Relaxed crystal structures

Ag4(SO4)Te (P213), relaxed in r2SCAN+rVV10:
{"group": "P2_13", "cell": {"a": 8.648}, "sites": [["Ag", "4a", -0.008, -0.008, -0.008], ["Ag", "12b", 0.028, 0.0931, 0.2952], ["Te", "4a", 0.6855, 0.6855, 0.6855], ["S", "4a", 0.3728, 0.3728, 0.3728], ["O", "4a", 0.2748, 0.2748, 0.2748], ["O", "12b", 0.0447, 0.508, 0.7788]]}

Ag2TeS3 (Cc), relaxed in r2SCAN+rVV10:
{"group": "Cc", "cell": {"a": 6.793, "b": 11.489, "c": 7.631, "beta": 114.54}, "sites": [["Ag", "4a", 0, 0.0578, 0], ["Ag", "4a", -0.005, 0.2732, 0.4631], ["Te", "4a", 0.0076, 0.4017, 0.9884], ["S", "4a", 0.2245, 0.2358, 0.1211], ["S", "4a", 0.2511, 0.453, 0.6902], ["S", "4a", 0.2706, 0.1214, 0.6489]]}

Te2O5 (P21), relaxed in r2SCAN+rVV10:
{"group": "P2_1", "cell": {"a": 5.388, "b": 4.692, "c": 7.911, "beta": 105.04}, "sites": [["Te", "2a", 0.1439, 0, 0.3834], ["Te", "2a", 0.2579, 0.3934, 0.0129], ["O", "2a", 0.0355, 0.6538, 0.1011], ["O", "2a", 0.1307, 0.3492, 0.4964], ["O", "2a", 0.1603, 0.5967, 0.7951], ["O", "2a", 0.3433, 0.2111, 0.2297], ["O", "2a", 0.4654, 0.156, 0.9038]]}

Ag6(TeO6)(O2) (R-3), relaxed in r2SCAN+rVV10:
{"group": "R-3", "cell": {"a": 8.777, "c": 9.043}, "sites": [["Ag", "18f", 0.032, 0.2511, 0.6901], ["Te", "3a", 0, 0, 0], ["O", "6c", 0, 0, 0.4252], ["O", "18f", 0.082, 0.2101, 0.1222]]}

Ag6(TeO6)(O2) (P-1), relaxed in r2SCAN+rVV10:
{"group": "P-1", "cell": {"a": 6.765, "b": 6.896, "c": 6.982, "alpha": 56.2, "beta": 59.46, "gamma": 59.12}, "sites": [["Te", "1a", 0, 0, 0], ["Ag", "1b", 0, 0, 0.5], ["Ag", "1c", 0, 0.5, 0], ["Ag", "1d", 0.5, 0, 0], ["Ag", "1e", 0.5, 0.5, 0], ["Ag", "1f", 0.5, 0, 0.5], ["Ag", "1g", 0, 0.5, 0.5], ["O", "2i", 0.8213, 0.0912, 0.2744], ["O", "2i", 0.2793, 0.7967, 0.1157], ["O", "2i", 0.1157, 0.2798, 0.8153], ["O", "2i", 0.443, 0.5767, 0.5428]]}

Ag6(TeO6)(O2) (P-1), relaxed in r2SCANh:
{"group": "P-1", "cell": {"a": 6.856, "b": 6.98, "c": 7.046, "alpha": 56.15, "beta": 59, "gamma": 58.78}, "sites": [["Te", "1a", 0, 0, 0], ["Ag", "1b", 0, 0, 0.5], ["Ag", "1c", 0, 0.5, 0], ["Ag", "1d", 0.5, 0, 0], ["Ag", "1e", 0.5, 0.5, 0], ["Ag", "1f", 0.5, 0, 0.5], ["Ag", "1g", 0, 0.5, 0.5], ["O", "2i", 0.8272, 0.0748, 0.2816], ["O", "2i", 0.2846, 0.8056, 0.0982], ["O", "2i", 0.099, 0.2845, 0.8212], ["O", "2i", 0.4443, 0.5736, 0.5443]]}

Ag2SO4 (Fddd), relaxed in r2SCAN+rVV10:
{"group": "Fddd", "origin": 2, "cell": {"a": 5.522, "b": 10.814, "c": 12.546}, "sites": [["Ag", "16f", 0.125, 0.427, 0.125], ["S", "8a", 0.125, 0.125, 0.125], ["O", "32h", 0.0279, 0.2945, 0.4437]]}

Ag2SO4 (Fddd), relaxed in r2SCAN:
{"group": "Fddd", "origin": 2, "cell": {"a": 5.575, "b": 10.972, "c": 12.532}, "sites": [["Ag", "16f", 0.125, 0.4261, 0.125], ["S", "8a", 0.125, 0.125, 0.125], ["O", "32h", 0.0267, 0.2956, 0.4436]]}
